Relaxed structures from a DFT study of interstitial O in amorphous In-Ga-Zn oxide (In:Ga:Zn = 5:1:3)

They can include metastable forms and reference structures, such as a clean host or a free molecule. Learned potentials proposed many of the starting structures, and made any amorphous part.

A periodic cell (Ga8In40O97Zn24, charge -2), relaxed in HSE06:
169
Lattice="12.9704 0 0 0 12.9704 0 0 0 12.9704" pbc="T T T"
O 10.819 7.069 0.001
O 7.346 11.127 -0.001
O 5.861 4.306 0.068
O 0.358 4.428 0.169
O 10.405 2.863 0.273
In 11.225 4.978 0.527
O 10.575 10.197 0.668
Zn 12.118 11.429 0.73
Zn 4.163 4.373 0.914
O 3.026 6.033 0.945
In 1.263 2.573 1
O 7.586 1.648 1.1
In 4.103 7.849 1.066
Zn 4.504 0.767 1.183
In 7.555 4.33 1.171
In 2.81 11.272 1.18
O 11.029 0.062 1.26
O 2.488 0.732 1.293
O 5.9 8.931 1.251
O 2.637 9.215 1.411
O 4.784 11.809 1.525
Zn 9.398 2.081 1.737
Zn 7.528 7.864 1.655
O 0.741 11.241 1.79
In 6.55 10.738 1.985
In 0.624 9.024 2.091
O 7.398 6.108 2.328
Ga 10.211 9.752 2.346
O 10.576 5.4 2.479
O 0.064 1.77 2.553
O 8.458 9.288 2.727
O 1.891 3.806 2.822
O 4.512 4.383 2.808
O 0.714 7.035 2.778
O 8.242 3.463 2.861
O 5.007 1.371 3.004
Zn 7.058 1.58 3.041
In 1.469 0.163 3.076
In 2.424 5.851 3.052
O 4.297 7.148 3.123
O 11.572 8.762 3.083
O 7.056 12.427 3.084
In 11.47 0.469 3.213
Zn 5.742 5.761 3.356
O 9.563 1.184 3.469
O 10.437 11.219 3.485
O 2.967 11.766 3.494
In 11.804 6.577 3.721
In 3.628 2.763 3.756
In 4.917 12.375 3.869
In 8.862 5.109 4.043
O 5.587 10.327 4.031
In 8.733 12.246 4.204
In 0.457 3.032 4.33
O 12.873 12.323 4.285
O 0.844 9.648 4.356
O 2.092 1.563 4.512
In 4.802 8.471 4.628
O 12.319 4.741 4.685
In 8.629 8.786 4.797
In 11.933 10.41 4.838
O 6.767 5.123 4.856
O 9.717 6.901 4.862
O 6.802 7.943 5.013
Zn 2.234 10.923 5.035
O 7.369 1.501 5.074
O 11.852 1.772 5.111
O 2.211 6.263 5.153
O 8.082 10.713 5.528
In 9.742 1.924 5.563
In 1.413 8.109 5.594
O 4.43 3.043 5.66
O 3.288 9.399 5.686
O 8.933 3.795 5.827
O 12.473 7.217 5.77
O 9.983 12.813 5.766
In 6.524 3.29 5.889
O 10.331 9.479 5.94
Zn 6.209 10.71 5.981
O 5.191 12.474 5.975
In 12.911 0.249 6.22
O 1.466 3.674 6.164
In 0.144 5.267 6.545
In 6.589 6.501 6.5
O 4.606 7.206 6.461
O 1.862 12.156 6.491
Zn 10.734 7.62 6.559
Zn 6.825 0.448 6.691
Ga 3.001 2.961 6.839
Zn 3.184 5.956 6.823
O 12.226 11.273 6.85
In 9.707 11.24 7.048
Zn 3.673 12.68 7.337
O 6.657 4.697 7.557
O 1.551 8.87 7.554
O 6.814 2.109 7.747
O 5.783 9.95 7.706
O 12.933 1.516 7.823
O 9.735 1.892 7.816
In 3.788 9.11 7.791
O 7.906 12.22 7.844
O 2.855 1.491 7.883
Zn 8.436 3.469 7.855
O 3.523 4.408 7.979
O 7.723 7.333 8.024
O 11.802 4.689 8.09
O 1.405 6.153 8.071
In 1.07 10.96 8.088
O 10.706 7.71 8.415
In 11.505 2.73 8.596
O 3.093 10.916 8.649
Zn 5.2 4.535 8.861
Zn 6.466 8.471 8.888
O 4.934 12.8 8.916
O 10.238 11.746 8.999
Ga 1.419 1.37 9.068
O 4.66 7.757 9.153
In 0.79 7.85 9.237
Zn 5.875 1.468 9.317
O 9.229 4.439 9.331
Zn 2.025 4.704 9.304
Zn 7.857 5.893 9.345
In 6.538 11.372 9.25
In 9.13 0.506 9.411
O 0.738 12.609 9.537
In 10.958 5.944 9.575
Zn 9.391 8.617 9.572
O 0.967 3.119 9.754
O 0.293 9.893 9.795
O 7.678 9.6 10.085
In 11.804 11.235 10.136
O 7.219 0.253 10.24
O 4.953 2.928 10.325
O 6.258 5.345 10.271
O 10.639 1.859 10.377
In 3.664 11.909 10.415
O 9.2 6.874 10.492
O 12.408 7.15 10.613
O 2.299 8.339 10.597
O 2.708 0.913 10.692
Ga 3.776 7.271 10.688
O 2.883 5.624 10.811
O 5.289 10.711 10.844
O 10.569 9.563 11.017
O 11.342 4.576 11.245
In 9.517 3.539 11.268
Ga 6.266 3.874 11.324
O 7.66 2.692 11.373
Zn 12.93 3.425 11.377
Zn 1.086 0.015 11.602
Ga 3.816 2.084 11.568
Zn 1.452 9.704 11.621
O 9.362 12.804 11.742
Ga 11.746 8.298 11.94
O 12.254 12.139 11.887
In 6.334 9.35 12.01
O 2.352 11.397 12.034
O 4.843 7.808 12.076
In 9.227 10.742 12.202
In 7.296 0.648 12.296
O 0.206 1.703 12.314
Ga 9.104 6.889 12.292
O 5.123 1.045 12.383
In 11.139 0.971 12.38
Zn 1.965 5.3 12.453
O 8.875 5.104 12.739
O 2.985 3.233 12.776
O 8.08 8.293 12.783
O 0.114 9.084 12.901
